Relaxed surfaces of NbZr2C3 (P-3m1)

Miller indices refer to the conventional cell with roughly a = 3.3 Å, c = 8.0 Å. A slab's termination, or an adsorbate's site, needn't be the most stable one. Unless it was free, the lattice is the bulk crystal's, which may come from another functional.

A (10-12) slab (12 C, 4 Nb and 8 Zr atoms), relaxed in r2SCAN:
24
Lattice="3.2707 0 0 0 9.8276 0 0 0 22.0344" pbc="T T F"
C 0 3.283 7.498
C 0 9.726 7.546
Zr 1.635 1.616 7.569
Zr 1.635 4.952 7.615
C 0 6.631 7.594
Nb 1.635 8.171 7.758
C 1.635 1.642 9.808
C 1.635 4.981 9.848
C 1.635 8.146 9.819
Zr 0 0.004 9.888
Zr 0 3.317 9.859
Nb 0 6.528 9.916
Zr 1.635 1.66 12.147
Nb 1.635 4.964 12.118
C 0 0.022 12.227
C 0 3.345 12.215
C 0 6.511 12.187
Zr 1.635 8.175 12.175
Nb 0 3.321 14.276
C 1.635 4.861 14.441
Zr 0 6.539 14.419
Zr 0 0.047 14.465
C 1.635 1.765 14.488
C 1.635 8.208 14.536

A (10-12) slab with CO added as an adsorbate (25 C, 8 Nb, 1 O and 16 Zr atoms), relaxed in r2SCAN with the first 24 atoms held:
50
Lattice="6.5414 0 0 0 9.8276 0 0 0 22.0344" pbc="T T F"
C 0 3.283 6.248
C 3.271 3.283 6.248
Zr 1.635 1.616 6.319
Zr 4.906 1.616 6.319
C 0 6.631 6.344
C 3.271 6.631 6.344
C 0 9.726 6.296
C 3.271 9.726 6.296
Zr 1.635 4.952 6.365
Zr 4.906 4.952 6.365
Nb 1.635 8.171 6.508
Nb 4.906 8.171 6.508
Zr 0 0.004 8.638
Zr 3.271 0.004 8.638
C 1.635 1.642 8.558
C 4.906 1.642 8.558
Zr 0 3.317 8.609
Zr 3.271 3.317 8.609
C 1.635 4.981 8.598
C 4.906 4.981 8.598
C 1.635 8.146 8.569
C 4.906 8.146 8.569
Nb 0 6.528 8.666
Nb 3.271 6.528 8.666
Nb 4.906 4.959 10.848
Zr 1.635 1.656 10.888
Zr 4.906 1.679 10.875
Nb 1.635 4.948 10.865
C 0.001 6.509 10.942
C 3.27 6.509 10.942
Zr 1.635 8.166 10.892
Zr 4.906 8.182 10.934
C 0.006 0.016 10.998
C 3.264 0.016 10.998
C 0.004 3.344 10.959
C 3.267 3.344 10.959
Nb 0.013 3.315 13.016
Nb 3.258 3.315 13.016
Zr 3.326 6.454 13.144
Zr 6.486 6.454 13.144
Zr 3.329 0.133 13.204
Zr 6.483 0.133 13.203
C 1.635 1.769 13.23
C 1.635 4.851 13.185
C 4.906 4.863 13.194
C 4.906 1.745 13.251
C 4.906 8.199 13.266
C 1.636 8.208 13.46
C 1.632 8.157 14.769
O 1.629 8.109 15.953

A (10-12) slab with CO added as an adsorbate (25 C, 8 Nb, 1 O and 16 Zr atoms), relaxed in r2SCAN with the first 24 atoms held:
50
Lattice="6.5414 0 0 0 9.8276 0 0 0 22.0344" pbc="T T F"
C 0 3.283 6.248
C 3.271 3.283 6.248
Zr 1.635 1.616 6.319
Zr 4.906 1.616 6.319
C 0 6.631 6.344
C 3.271 6.631 6.344
C 0 9.726 6.296
C 3.271 9.726 6.296
Zr 1.635 4.952 6.365
Zr 4.906 4.952 6.365
Nb 1.635 8.171 6.508
Nb 4.906 8.171 6.508
Zr 0 0.004 8.638
Zr 3.271 0.004 8.638
C 1.635 1.642 8.558
C 4.906 1.642 8.558
Zr 0 3.317 8.609
Zr 3.271 3.317 8.609
C 1.635 4.981 8.598
C 4.906 4.981 8.598
C 1.635 8.146 8.569
C 4.906 8.146 8.569
Nb 0 6.528 8.666
Nb 3.271 6.528 8.666
Nb 4.911 4.957 10.848
Zr 1.643 1.66 10.898
Zr 4.903 1.67 10.886
Nb 1.65 4.957 10.861
C 3.269 6.509 10.944
C 6.54 6.514 10.941
C 3.264 0.02 10.994
C 6.54 0.027 10.987
C 0.003 3.345 10.953
C 3.276 3.35 10.953
Zr 1.644 8.176 10.954
Zr 4.889 8.192 10.957
Nb 0.019 3.326 13.011
Nb 3.273 3.334 13.016
Zr 6.506 0.096 13.217
C 1.644 1.8 13.217
C 1.633 4.85 13.167
C 4.911 4.857 13.19
Zr 3.272 6.484 13.231
Zr 6.501 6.5 13.16
Zr 3.301 0.16 13.345
C 4.91 1.771 13.253
C 1.605 8.226 13.266
C 4.972 8.221 13.257
C 2.3 8.095 14.504
O 2.55 9.11 15.263
